Relaxed structures: P63/mmc Mg(0001) on P63mc MoN(10-10)

15 cells of Mg(0001) on 4 of MoN(10-10), with [25-70] along [0001]; the film is strained by +2.5% and −1.7% in the plane and −0.1% along its normal. The learned potential PET-MAD placed the film on the substrate, for up to three pairs of terminations. DFT then relaxed up to 6 Å on each side of the interface, with the rest of the substrate held and the rest of the film rigid, and the same atoms of each slab alone.

The interface (Mg75Mo96N96), relaxed in r2SCAN+rVV10:
267
Lattice="11.2741 0 0 0 11.4666 0 0 0 40.32" pbc="T T F"
N 4.214 1.425 7.282
N 9.851 1.425 7.282
N 4.211 4.296 7.282
N 9.848 4.296 7.282
N 4.214 7.158 7.282
N 9.851 7.158 7.282
N 4.211 10.029 7.282
N 9.848 10.029 7.282
Mo 5.539 2.867 8.017
Mo 11.176 2.867 8.017
Mo 2.943 5.731 7.984
Mo 8.58 5.731 7.984
Mo 5.539 8.6 8.017
Mo 11.176 8.6 8.017
Mo 2.943 11.464 7.984
Mo 8.58 11.464 7.984
Mo 2.887 2.859 8.068
Mo 8.524 2.859 8.068
Mo 5.578 5.729 8.068
Mo 11.215 5.729 8.068
Mo 2.887 8.592 8.068
Mo 8.524 8.592 8.068
Mo 5.578 11.462 8.068
Mo 11.215 11.462 8.068
N 1.404 1.426 8.498
N 7.041 1.426 8.498
N 1.407 4.297 8.495
N 7.044 4.297 8.495
N 1.404 7.159 8.498
N 7.041 7.159 8.498
N 1.407 10.03 8.495
N 7.044 10.03 8.495
N 4.276 2.859 9.598
N 9.913 2.859 9.598
N 4.151 5.726 9.585
N 9.788 5.726 9.585
N 4.276 8.592 9.598
N 9.913 8.592 9.598
N 4.151 11.459 9.585
N 9.788 11.459 9.585
Mo 0.027 1.347 10.32
Mo 5.664 1.347 10.32
Mo 0.027 4.372 10.318
Mo 5.664 4.372 10.318
Mo 0.027 7.081 10.32
Mo 5.664 7.081 10.32
Mo 0.027 10.106 10.318
Mo 5.664 10.106 10.318
Mo 2.785 1.515 10.379
Mo 8.422 1.515 10.379
Mo 2.787 4.21 10.381
Mo 8.424 4.21 10.381
Mo 2.785 7.248 10.379
Mo 8.422 7.248 10.379
Mo 2.787 9.943 10.381
Mo 8.424 9.943 10.381
N 1.301 2.862 11.191
N 6.938 2.862 11.191
N 1.45 5.728 11.192
N 7.087 5.728 11.192
N 1.301 8.595 11.191
N 6.938 8.595 11.191
N 1.45 11.461 11.192
N 7.087 11.461 11.192
N 4.258 1.433 12.008
N 9.895 1.433 12.008
N 4.256 4.3 12.008
N 9.894 4.3 12.008
N 4.258 7.166 12.008
N 9.895 7.166 12.008
N 4.256 10.033 12.008
N 9.894 10.033 12.008
Mo 2.828 2.867 12.73
Mo 8.466 2.867 12.73
Mo 2.828 8.6 12.73
Mo 8.466 8.6 12.73
Mo 2.793 0 12.864
Mo 5.612 0 12.864
Mo 8.43 0 12.864
Mo 11.249 0 12.864
Mo 2.793 5.733 12.864
Mo 5.612 5.733 12.864
Mo 8.43 5.733 12.864
Mo 11.249 5.733 12.864
Mo 0.01 2.867 12.997
Mo 5.647 2.867 12.997
Mo 0.01 8.6 12.997
Mo 5.647 8.6 12.997
N 1.456 1.432 13.691
N 7.093 1.432 13.691
N 1.456 4.301 13.691
N 7.093 4.301 13.691
N 1.456 7.165 13.691
N 7.093 7.165 13.691
N 1.456 10.035 13.691
N 7.093 10.035 13.691
N 4.275 0 14.517
N 9.912 0 14.517
N 4.097 2.867 14.519
N 9.734 2.867 14.519
N 4.275 5.733 14.517
N 9.912 5.733 14.517
N 4.097 8.6 14.519
N 9.734 8.6 14.519
Mo 0.01 1.549 15.28
Mo 5.647 1.549 15.28
Mo 0.01 4.184 15.28
Mo 5.647 4.184 15.28
Mo 0.01 7.282 15.28
Mo 5.647 7.282 15.28
Mo 0.01 9.918 15.28
Mo 5.647 9.918 15.28
Mo 2.828 1.318 15.413
Mo 8.466 1.318 15.413
Mo 2.828 4.416 15.413
Mo 8.466 4.416 15.413
Mo 2.828 7.051 15.413
Mo 8.466 7.051 15.413
Mo 2.828 10.149 15.413
Mo 8.466 10.149 15.413
N 1.276 -0.001 16.179
N 6.918 0.001 16.176
N 1.462 2.867 16.189
N 7.115 2.868 16.17
N 1.278 5.735 16.182
N 6.912 5.733 16.181
N 1.466 8.599 16.183
N 7.115 8.597 16.179
N 4.268 1.438 16.995
N 9.916 1.444 16.995
N 4.267 4.296 16.992
N 9.916 4.294 17.001
N 4.268 7.175 16.995
N 9.909 7.179 16.994
N 4.27 10.028 16.993
N 9.912 10.029 17.001
Mo 8.484 0.005 17.712
Mo 2.841 5.733 17.716
Mo 8.476 5.732 17.716
Mo 2.844 11.463 17.711
Mo 5.616 2.869 17.811
Mo 8.434 2.872 17.839
Mo 2.789 8.6 17.848
Mo 5.608 8.604 17.816
Mo 2.802 2.875 17.852
Mo 11.254 2.864 17.853
Mo 8.431 8.597 17.866
Mo 11.249 8.603 17.85
Mo 0.013 0.01 17.971
Mo 0.003 5.745 17.957
Mo 5.635 5.733 17.977
Mo 5.644 11.461 17.962
N 7.074 1.441 18.629
N 7.055 4.301 18.642
N 7.064 7.163 18.637
N 7.083 10.036 18.619
N 1.46 1.425 18.655
N 1.437 4.316 18.654
N 1.434 7.162 18.669
N 1.443 10.04 18.666
N 9.761 0.018 19.488
N 4.301 2.87 19.479
N 9.931 2.869 19.545
N 4.099 5.728 19.483
N 9.744 5.736 19.483
N 4.281 8.585 19.486
N 9.939 8.608 19.514
N 4.111 11.457 19.462
Mo 0.006 1.344 20.197
Mo 5.641 1.277 20.193
Mo 5.623 4.442 20.228
Mo 11.255 4.42 20.172
Mo 5.622 7.027 20.209
Mo 11.25 7.044 20.21
Mo 5.628 10.141 20.182
Mo 11.266 10.17 20.209
Mo 2.837 1.591 20.274
Mo 8.435 1.597 20.307
Mo 2.803 4.089 20.268
Mo 8.415 4.128 20.265
Mo 2.805 7.34 20.294
Mo 8.417 7.368 20.282
Mo 2.815 9.847 20.301
Mo 8.434 9.898 20.289
N 7.164 11.459 20.936
N 7.199 5.75 21.024
N 6.812 8.599 21.024
N 1.627 0.018 21.202
N 1.241 2.879 21.172
N 6.793 2.86 21.199
N 1.611 5.698 21.248
N 1.195 8.599 21.215
Mg 4.069 11.343 22.526
Mg 9.992 0.309 22.613
Mg 4.986 2.778 22.583
Mg 3.661 5.544 22.555
Mg 9.5 5.779 22.566
Mg 10.069 8.739 22.592
Mg 4.302 8.418 22.659
Mg 1.561 1.546 22.775
Mg 8.214 2.984 22.835
Mg 0.89 4.296 22.755
Mg 1.274 7.166 22.796
Mg 1.409 10.064 22.782
Mg 6.991 0.242 22.926
Mg 6.511 5.678 22.939
Mg 7.242 8.714 22.985
Mg 10.183 2.467 25.183
Mg 4.016 1.093 25.275
Mg 4.877 4.168 25.3
Mg 10.943 5.573 25.304
Mg 2.614 6.383 25.346
Mg 5.547 7.2 25.31
Mg 8.619 7.711 25.333
Mg 0.265 8.637 25.338
Mg 3.198 9.489 25.292
Mg 6.124 10.2 25.334
Mg 9.133 10.773 25.28
Mg 0.939 0.205 25.365
Mg 7.049 1.807 25.397
Mg 1.901 3.308 25.371
Mg 7.962 4.76 25.356
Mg 7.596 0.042 27.872
Mg 10.602 0.806 27.872
Mg 2.334 1.571 27.872
Mg 5.341 2.335 27.872
Mg 8.347 3.099 27.872
Mg 0.079 3.864 27.872
Mg 3.086 4.628 27.872
Mg 6.092 5.393 27.872
Mg 9.099 6.157 27.872
Mg 0.831 6.922 27.872
Mg 3.837 7.686 27.872
Mg 6.844 8.451 27.872
Mg 9.85 9.215 27.872
Mg 1.583 9.98 27.872
Mg 4.589 10.744 27.872
Mg 1.056 0.242 30.462
Mg 4.063 1.006 30.462
Mg 7.069 1.771 30.462
Mg 10.076 2.535 30.462
Mg 1.808 3.3 30.462
Mg 4.814 4.064 30.462
Mg 7.821 4.829 30.462
Mg 10.827 5.593 30.462
Mg 2.56 6.357 30.462
Mg 5.566 7.122 30.462
Mg 8.572 7.886 30.462
Mg 0.305 8.651 30.462
Mg 3.311 9.415 30.462
Mg 6.318 10.18 30.462
Mg 9.324 10.944 30.462
Mg 7.595 0.041 33.072
Mg 10.602 0.806 33.072
Mg 2.334 1.57 33.072
Mg 5.341 2.334 33.072
Mg 8.347 3.099 33.072
Mg 0.079 3.863 33.072
Mg 3.086 4.628 33.072
Mg 6.092 5.392 33.072
Mg 9.099 6.157 33.072
Mg 0.831 6.921 33.072
Mg 3.837 7.686 33.072
Mg 6.844 8.45 33.072
Mg 9.85 9.214 33.072
Mg 1.583 9.979 33.072
Mg 4.589 10.743 33.072

The strained slab of P63/mmc Mg(0001) alone (Mg75), relaxed in r2SCAN+rVV10:
75
Lattice="11.2741 0 0 0 11.4666 0 0 0 24" pbc="T T F"
Mg 7.599 0.069 6.807
Mg 10.604 0.834 6.803
Mg 2.337 1.595 6.802
Mg 5.344 2.363 6.805
Mg 8.351 3.129 6.806
Mg 0.085 3.891 6.803
Mg 3.092 4.655 6.804
Mg 6.098 5.42 6.804
Mg 9.104 6.184 6.803
Mg 0.836 6.949 6.804
Mg 3.842 7.714 6.804
Mg 6.851 8.479 6.806
Mg 9.86 9.242 6.798
Mg 1.582 10.005 6.801
Mg 4.592 10.771 6.804
Mg 1.052 0.264 9.416
Mg 4.058 1.024 9.416
Mg 7.065 1.793 9.414
Mg 10.072 2.555 9.416
Mg 1.81 3.316 9.412
Mg 4.811 4.088 9.415
Mg 7.816 4.85 9.416
Mg 10.823 5.612 9.412
Mg 2.555 6.376 9.416
Mg 5.562 7.144 9.416
Mg 8.569 7.906 9.415
Mg 0.3 8.67 9.418
Mg 3.306 9.435 9.413
Mg 6.313 10.2 9.416
Mg 9.32 10.963 9.416
Mg 7.6 0.073 12.002
Mg 10.606 0.837 12.002
Mg 2.338 1.601 12.002
Mg 5.345 2.366 12.002
Mg 8.351 3.13 12.002
Mg 0.084 3.895 12.002
Mg 3.09 4.659 12.002
Mg 6.096 5.424 12.002
Mg 9.103 6.188 12.002
Mg 0.835 6.953 12.002
Mg 3.841 7.717 12.002
Mg 6.848 8.481 12.002
Mg 9.854 9.246 12.002
Mg 1.587 10.01 12.002
Mg 4.593 10.775 12.002
Mg 1.06 0.273 14.592
Mg 4.067 1.037 14.592
Mg 7.073 1.802 14.592
Mg 10.08 2.566 14.592
Mg 1.812 3.331 14.592
Mg 4.819 4.095 14.592
Mg 7.825 4.859 14.592
Mg 10.831 5.624 14.592
Mg 2.564 6.388 14.592
Mg 5.57 7.153 14.592
Mg 8.577 7.917 14.592
Mg 0.309 8.682 14.592
Mg 3.315 9.446 14.592
Mg 6.322 10.21 14.592
Mg 9.328 10.975 14.592
Mg 7.599 0.072 17.202
Mg 10.606 0.836 17.202
Mg 2.338 1.601 17.202
Mg 5.345 2.365 17.202
Mg 8.351 3.13 17.202
Mg 0.083 3.894 17.202
Mg 3.09 4.659 17.202
Mg 6.096 5.423 17.202
Mg 9.103 6.188 17.202
Mg 0.835 6.952 17.202
Mg 3.841 7.716 17.202
Mg 6.848 8.481 17.202
Mg 9.854 9.245 17.202
Mg 1.587 10.01 17.202
Mg 4.593 10.774 17.202

The interface (Mg75Mo96N96), relaxed in r2SCAN+rVV10:
267
Lattice="11.2741 0 0 0 11.4666 0 0 0 40.32" pbc="T T F"
N 4.26 2.861 7.289
N 9.897 2.861 7.289
N 4.222 5.728 7.278
N 9.859 5.728 7.278
N 4.26 8.595 7.289
N 9.897 8.595 7.289
N 4.222 11.462 7.278
N 9.859 11.462 7.278
Mo 5.546 1.385 8.03
Mo 11.183 1.385 8.03
Mo 2.896 1.468 8.043
Mo 8.533 1.468 8.043
Mo 2.896 4.26 8.042
Mo 5.545 4.346 8.029
Mo 8.533 4.26 8.042
Mo 11.182 4.346 8.029
Mo 5.546 7.118 8.03
Mo 11.183 7.118 8.03
Mo 2.896 7.201 8.043
Mo 8.533 7.201 8.043
Mo 2.896 9.994 8.042
Mo 8.533 9.994 8.042
Mo 5.545 10.079 8.029
Mo 11.182 10.079 8.029
N 1.39 2.864 8.506
N 7.027 2.864 8.506
N 1.437 5.729 8.511
N 7.074 5.729 8.511
N 1.39 8.597 8.506
N 7.027 8.597 8.506
N 1.437 11.463 8.511
N 7.074 11.463 8.511
N 4.235 1.429 9.593
N 9.872 1.429 9.593
N 4.244 4.292 9.592
N 9.881 4.292 9.592
N 4.235 7.162 9.593
N 9.872 7.162 9.593
N 4.244 10.026 9.592
N 9.881 10.026 9.592
Mo 0.046 0 10.324
Mo 5.683 0 10.324
Mo 2.782 2.87 10.29
Mo 8.419 2.87 10.29
Mo 0.046 5.734 10.324
Mo 2.799 5.723 10.327
Mo 5.683 5.734 10.324
Mo 8.436 5.723 10.327
Mo 2.782 8.604 10.29
Mo 8.419 8.604 10.29
Mo 2.799 11.456 10.327
Mo 8.436 11.456 10.327
Mo 0.021 2.856 10.406
Mo 5.658 2.856 10.406
Mo 0.021 8.589 10.406
Mo 5.658 8.589 10.406
N 1.449 1.425 11.197
N 7.086 1.425 11.197
N 1.438 4.301 11.197
N 7.075 4.301 11.197
N 1.449 7.159 11.197
N 7.086 7.159 11.197
N 1.438 10.034 11.197
N 7.075 10.034 11.197
N 4.111 2.866 12.019
N 9.748 2.866 12.019
N 4.286 5.732 12.006
N 9.923 5.732 12.006
N 4.111 8.599 12.019
N 9.748 8.599 12.019
N 4.286 11.466 12.006
N 9.923 11.466 12.006
Mo 0.01 1.549 12.802
Mo 5.647 1.549 12.802
Mo 0.01 4.184 12.802
Mo 5.647 4.184 12.802
Mo 0.01 7.282 12.802
Mo 5.647 7.282 12.802
Mo 0.01 9.918 12.802
Mo 5.647 9.918 12.802
Mo 2.828 1.318 12.935
Mo 8.466 1.318 12.935
Mo 2.828 4.416 12.935
Mo 8.466 4.416 12.935
Mo 2.828 7.051 12.935
Mo 8.466 7.051 12.935
Mo 2.828 10.149 12.935
Mo 8.466 10.149 12.935
N 1.278 0 13.696
N 6.916 0 13.696
N 1.456 2.867 13.697
N 7.093 2.867 13.697
N 1.278 5.733 13.696
N 6.916 5.733 13.696
N 1.456 8.6 13.697
N 7.093 8.6 13.697
N 4.275 1.435 14.524
N 9.912 1.435 14.524
N 4.275 4.299 14.524
N 9.912 4.299 14.524
N 4.275 7.168 14.524
N 9.912 7.168 14.524
N 4.275 10.032 14.524
N 9.912 10.032 14.524
Mo 2.828 0 15.217
Mo 8.466 0 15.217
Mo 2.828 5.733 15.217
Mo 8.466 5.733 15.217
Mo 2.793 2.867 15.351
Mo 5.612 2.867 15.351
Mo 8.43 2.867 15.351
Mo 11.249 2.867 15.351
Mo 2.793 8.6 15.351
Mo 5.612 8.6 15.351
Mo 8.43 8.6 15.351
Mo 11.249 8.6 15.351
Mo 0.01 0 15.485
Mo 5.647 0 15.485
Mo 0.01 5.733 15.485
Mo 5.647 5.733 15.485
N 1.445 1.442 16.18
N 7.078 1.439 16.181
N 1.473 4.301 16.175
N 7.104 4.296 16.187
N 1.443 7.175 16.183
N 7.084 7.176 16.187
N 1.465 10.023 16.189
N 7.111 10.029 16.193
N 4.112 0.012 17.005
N 9.744 0.011 17.004
N 4.261 2.876 16.998
N 9.886 2.864 17.003
N 4.117 5.749 17.004
N 9.741 5.743 16.998
N 4.248 8.604 17
N 9.889 8.61 17.001
Mo 11.269 4.396 17.738
Mo 0.019 1.358 17.807
Mo 5.662 1.358 17.811
Mo 5.636 4.406 17.776
Mo 0.007 7.068 17.785
Mo 5.658 7.09 17.799
Mo 5.636 10.14 17.771
Mo 11.269 10.15 17.774
Mo 2.848 1.538 17.899
Mo 8.479 1.528 17.902
Mo 2.833 4.23 17.914
Mo 8.479 4.223 17.918
Mo 2.828 7.259 17.911
Mo 8.48 7.271 17.918
Mo 8.467 9.948 17.938
Mo 2.832 9.959 17.939
N 1.458 0.007 18.6
N 1.318 2.898 18.617
N 1.406 5.723 18.631
N 7.08 5.742 18.643
N 6.976 2.882 18.661
N 1.28 8.6 18.654
N 6.946 8.619 18.674
N 7.073 11.465 18.656
N 4.191 1.445 19.533
N 9.817 1.409 19.51
N 4.333 4.295 19.534
N 9.989 4.294 19.502
N 4.176 7.149 19.522
N 9.833 7.166 19.54
N 4.352 10.014 19.507
N 9.964 9.986 19.534
Mo 0.043 0.082 20.248
Mo 2.811 2.945 20.186
Mo 8.489 2.953 20.191
Mo 2.807 5.614 20.155
Mo 8.47 5.568 20.183
Mo 5.662 5.866 20.219
Mo 2.804 8.712 20.184
Mo 8.448 8.68 20.219
Mo 8.47 11.33 20.197
Mo 2.828 11.357 20.165
Mo 5.668 0.16 20.279
Mo 0.054 2.647 20.267
Mo 5.676 2.722 20.289
Mo 0.049 5.911 20.316
Mo 5.639 8.412 20.329
Mo 0.023 8.422 20.417
N 1.603 1.412 20.978
N 1.338 10.046 20.953
N 7.274 1.445 21.2
N 1.292 4.281 21.171
N 6.961 4.307 21.163
N 1.693 7.167 21.151
N 6.937 10.03 21.182
N 7.266 7.109 21.268
Mg 9.766 1.253 22.561
Mg 10.727 4.167 22.619
Mg 9.249 6.917 22.565
Mg 3.753 7.237 22.555
Mg 4.364 10.17 22.615
Mg 4.416 1.742 22.69
Mg 9.815 9.795 22.691
Mg 7.076 0.011 22.777
Mg 7.27 2.971 22.775
Mg 2.705 4.387 22.785
Mg 6.47 5.698 22.773
Mg 6.881 8.6 22.811
Mg 1.4 1.618 22.956
Mg 0.802 7.066 22.98
Mg 1.444 10.062 22.966
Mg 4.508 3.886 25.223
Mg 0.452 0.141 25.344
Mg 3.469 0.74 25.315
Mg 9.613 2.509 25.288
Mg 10.462 5.576 25.324
Mg 5.255 7.004 25.315
Mg 11.141 8.608 25.347
Mg 2.932 9.151 25.318
Mg 5.86 10.065 25.347
Mg 8.796 10.907 25.312
Mg 6.541 1.628 25.366
Mg 1.379 3.244 25.378
Mg 7.488 4.73 25.383
Mg 2.291 6.179 25.368
Mg 8.21 7.804 25.355
Mg 10.184 0.702 27.884
Mg 1.917 1.467 27.884
Mg 4.923 2.231 27.884
Mg 7.93 2.996 27.884
Mg 10.936 3.76 27.884
Mg 2.668 4.524 27.884
Mg 5.675 5.289 27.884
Mg 8.681 6.053 27.884
Mg 0.413 6.818 27.884
Mg 3.42 7.582 27.884
Mg 6.426 8.347 27.884
Mg 9.433 9.111 27.884
Mg 1.165 9.876 27.884
Mg 4.172 10.64 27.884
Mg 7.178 11.405 27.884
Mg 0.639 0.138 30.474
Mg 3.645 0.902 30.474
Mg 6.652 1.667 30.474
Mg 9.658 2.431 30.474
Mg 1.391 3.196 30.474
Mg 4.397 3.96 30.474
Mg 7.404 4.725 30.474
Mg 10.41 5.489 30.474
Mg 2.142 6.254 30.474
Mg 5.149 7.018 30.474
Mg 8.155 7.782 30.474
Mg 11.161 8.547 30.474
Mg 2.894 9.311 30.474
Mg 5.9 10.076 30.474
Mg 8.907 10.84 30.474
Mg 10.184 0.702 33.084
Mg 1.917 1.466 33.084
Mg 4.923 2.231 33.084
Mg 7.93 2.995 33.084
Mg 10.936 3.76 33.084
Mg 2.668 4.524 33.084
Mg 5.675 5.288 33.084
Mg 8.681 6.053 33.084
Mg 0.413 6.817 33.084
Mg 3.42 7.582 33.084
Mg 6.426 8.346 33.084
Mg 9.433 9.111 33.084
Mg 1.165 9.875 33.084
Mg 4.171 10.639 33.084
Mg 7.178 11.404 33.084
